Relaxed crystal structures

SrSnGeO5 (C2/c), relaxed in r2SCANh:
{"group": "C2/c", "cell": {"a": 6.9, "b": 9.293, "c": 7.305, "beta": 113.37}, "sites": [["Sr", "4e", 0, 0.3347, 0.25], ["Sn", "4a", 0, 0, 0], ["Ge", "4e", 0, 0.6856, 0.25], ["O", "4e", 0, 0.0758, 0.25], ["O", "8f", 0.1038, 0.2073, 0.6126], ["O", "8f", 0.1848, 0.4316, 0.9193]]}

Sr4Ti5Si4O22 (C2/m), relaxed in r2SCANh:
{"group": "C2/m", "cell": {"a": 13.919, "b": 5.618, "c": 11.862, "beta": 114.33}, "sites": [["Sr", "4i", 0.265, 0, 0.2329], ["Sr", "4i", 0.4538, 0, 0.7604], ["Ti", "2a", 0, 0, 0], ["Ti", "4h", 0, 0.2574, 0.5], ["Ti", "4i", 0.2266, 0, 0.4995], ["Si", "4i", 0.0942, 0, 0.7701], ["Si", "4i", 0.3427, 0, 0.9534], ["O", "4i", 0.0302, 0, 0.8564], ["O", "4i", 0.0951, 0, 0.5004], ["O", "4i", 0.2215, 0, 0.8449], ["O", "4i", 0.3534, 0, 0.0904], ["O", "4i", 0.4077, 0, 0.5006], ["O", "8j", 0.0634, 0.2346, 0.6817], ["O", "8j", 0.1053, 0.2603, 0.0812], ["O", "8j", 0.2084, 0.2499, 0.3822]]}

Sr3Ga2O6 (I4/mmm), relaxed in r2SCANh:
{"group": "I4/mmm", "cell": {"a": 3.839, "c": 20.143}, "sites": [["Sr", "2a", 0, 0, 0], ["Sr", "4e", 0, 0, 0.1817], ["Ga", "4e", 0, 0, 0.3961], ["O", "4e", 0, 0, 0.3038], ["O", "8g", 0, 0.5, 0.0845]]}

Sr3Ga2O6 (R-3), relaxed in r2SCANh:
{"group": "R-3", "cell": {"a": 11.422, "c": 14.11}, "sites": [["Sr", "3a", 0, 0, 0], ["Sr", "6c", 0, 0, 0.2429], ["Sr", "9e", 0.5, 0, 0], ["Sr", "9d", 0.5, 0, 0.5], ["Ga", "18f", 0.1645, 0.855, 0.5651], ["O", "18f", 0.2785, 0.0257, 0.5162], ["O", "18f", 0.0999, 0.8781, 0.6771], ["O", "18f", 0.2728, 0.7835, 0.544]]}
